Relaxed structures from a DFT study of Si in place of Hf at the 180° domain wall on (010) in polar orthorhombic (Pca21) HfO2

They can include metastable forms and reference structures, such as a clean host or a free molecule. Learned potentials proposed many of the starting structures, and made any amorphous part.

The defect with the wall at one place (Hf55O112Si), relaxed in r2SCAN+rVV10:
168
Lattice="5.013 5.2835 0 -5.013 5.2835 0 0.0002 0.0002 35.412" pbc="T T T"
O -1.212 1.389 0.22
O -3.718 6.554 0.22
O 1.295 6.554 0.219
O -1.212 6.672 0.22
Hf 0.078 2.831 1.165
Hf -2.428 5.11 1.165
Hf 2.585 5.11 1.165
Hf 0.078 8.114 1.165
O -3.076 3.33 2.147
O 1.937 3.33 2.147
O -0.571 4.608 2.147
O -0.571 9.892 2.147
O -0.552 1.965 2.906
O -3.06 5.972 2.905
O 1.953 5.972 2.905
O -0.552 7.248 2.906
Hf 0.118 0.179 3.874
Hf 0.118 5.463 3.874
Hf -2.389 7.756 3.873
Hf 2.624 7.756 3.873
O -1.138 3.872 4.865
O -3.645 4.061 4.866
O 1.368 4.061 4.865
O -1.138 9.155 4.865
O -1.135 1.227 5.257
O -1.135 6.511 5.257
O -3.641 6.705 5.257
O 1.372 6.705 5.257
Hf 0.12 2.816 6.237
Hf -2.386 5.115 6.237
Hf 2.627 5.114 6.237
Hf 0.12 8.099 6.238
O -3.077 3.344 7.241
O 1.936 3.343 7.239
O -0.57 4.585 7.239
O -0.572 9.867 7.241
O -0.561 1.942 7.952
O -3.067 5.984 7.953
O 1.945 5.983 7.952
O -0.561 7.226 7.953
Hf 0.136 0.171 8.943
Hf 0.136 5.452 8.941
Hf -2.371 7.757 8.941
Hf 2.643 7.755 8.941
O -1.118 3.856 9.94
O -3.625 4.067 9.946
O 1.389 4.065 9.943
O -1.115 9.141 9.948
O -1.112 1.212 10.325
O -1.112 6.501 10.322
O -3.619 6.708 10.32
O 1.393 6.709 10.32
Hf 0.143 2.809 11.316
Hf -2.363 5.113 11.309
Hf 2.644 5.109 11.314
Hf 0.141 8.091 11.309
O 1.951 3.339 12.322
O -3.071 3.352 12.322
O -0.556 4.581 12.306
O -0.575 9.846 12.344
O -0.551 1.934 13.02
O -3.056 5.993 13.015
O 1.954 5.989 13.009
O -0.545 7.223 13.024
Hf -4.845 5.45 14.011
Hf 0.151 5.444 14.014
Hf -2.328 7.753 14.02
Hf 2.651 7.752 14.011
O -1.098 3.845 15.001
O -3.604 4.085 15.03
O 1.427 4.076 15.007
O -1.074 9.102 15.126
O -1.095 1.184 15.387
O -1.104 6.45 15.383
O -3.596 6.717 15.378
O 1.396 6.714 15.368
Hf 0.165 2.804 16.345
Hf -2.378 5.104 16.403
Hf 2.68 5.091 16.4
Hf 0.175 8.05 16.453
O -3.03 3.288 17.356
O 1.923 3.351 17.374
O -0.639 4.489 17.419
O -0.533 9.871 17.635
O -0.445 1.822 18.034
O 1.803 5.993 17.961
O -0.716 7.153 18.023
O -3.267 5.905 18.109
Si 0.21 0.228 18.883
Hf 0.092 5.437 19.046
Hf 2.757 7.603 18.972
Hf -2.464 7.72 19.095
O -3.998 4.331 19.957
O 3.945 6.054 20.005
O -1.291 3.706 20.119
O 1.279 4.129 20.058
O -1.39 8.817 20.335
O -1.15 6.338 20.395
O 1.451 6.779 20.388
O 1.327 1.523 20.487
Hf -2.554 5.139 21.366
Hf 2.679 5.092 21.389
Hf 0.099 8.063 21.419
Hf 0.124 2.91 21.493
O -3.14 3.39 22.363
O -0.667 4.624 22.418
O -0.592 9.881 22.43
O 1.836 3.432 22.487
O -0.698 1.917 23.048
O -3.15 6.025 23.13
O 1.856 6.02 23.102
O -0.642 7.261 23.142
Hf 0.046 0.191 24.125
Hf 0.043 5.476 24.098
Hf -2.458 7.763 24.143
Hf 2.529 7.76 24.091
O 1.267 3.928 25.101
O -1.239 4.024 25.074
O 3.775 4.039 25.095
O 1.265 9.212 25.067
O -1.213 1.293 25.48
O 1.296 1.4 25.517
O -1.207 6.558 25.513
O 1.299 6.688 25.507
Hf 0.007 2.844 26.464
Hf -2.488 5.114 26.458
Hf 2.514 5.128 26.46
Hf 0.014 8.123 26.464
O -1.843 3.341 27.443
O -4.344 4.618 27.437
O 0.665 4.621 27.448
O -1.84 8.625 27.444
O 0.656 1.979 28.205
O -1.85 5.979 28.201
O 3.171 5.985 28.196
O 0.659 7.261 28.204
Hf -0.002 0.192 29.169
Hf -0.006 5.476 29.174
Hf -2.511 7.765 29.169
Hf 2.503 7.764 29.173
O 1.258 3.889 30.156
O -1.249 4.064 30.155
O 3.765 4.066 30.154
O 1.258 9.173 30.153
O -1.252 1.423 30.557
O -3.759 6.528 30.558
O 1.255 6.53 30.558
O -1.253 6.709 30.558
Hf 0.003 2.829 31.531
Hf -2.505 5.122 31.53
Hf 2.509 5.121 31.53
Hf 0.002 8.114 31.531
O -1.837 3.336 32.508
O -4.343 4.612 32.508
O 0.67 4.612 32.508
O -1.837 8.621 32.508
O 0.68 1.974 33.271
O -1.826 5.973 33.271
O 3.187 5.973 33.27
O 0.68 7.258 33.27
Hf 0.034 0.192 34.24
Hf 0.034 5.476 34.24
Hf -2.472 7.753 34.239
Hf 2.541 7.753 34.239
O -1.184 3.914 35.195
O -3.691 4.03 35.196
O 1.322 4.03 35.196
O -1.184 9.197 35.195
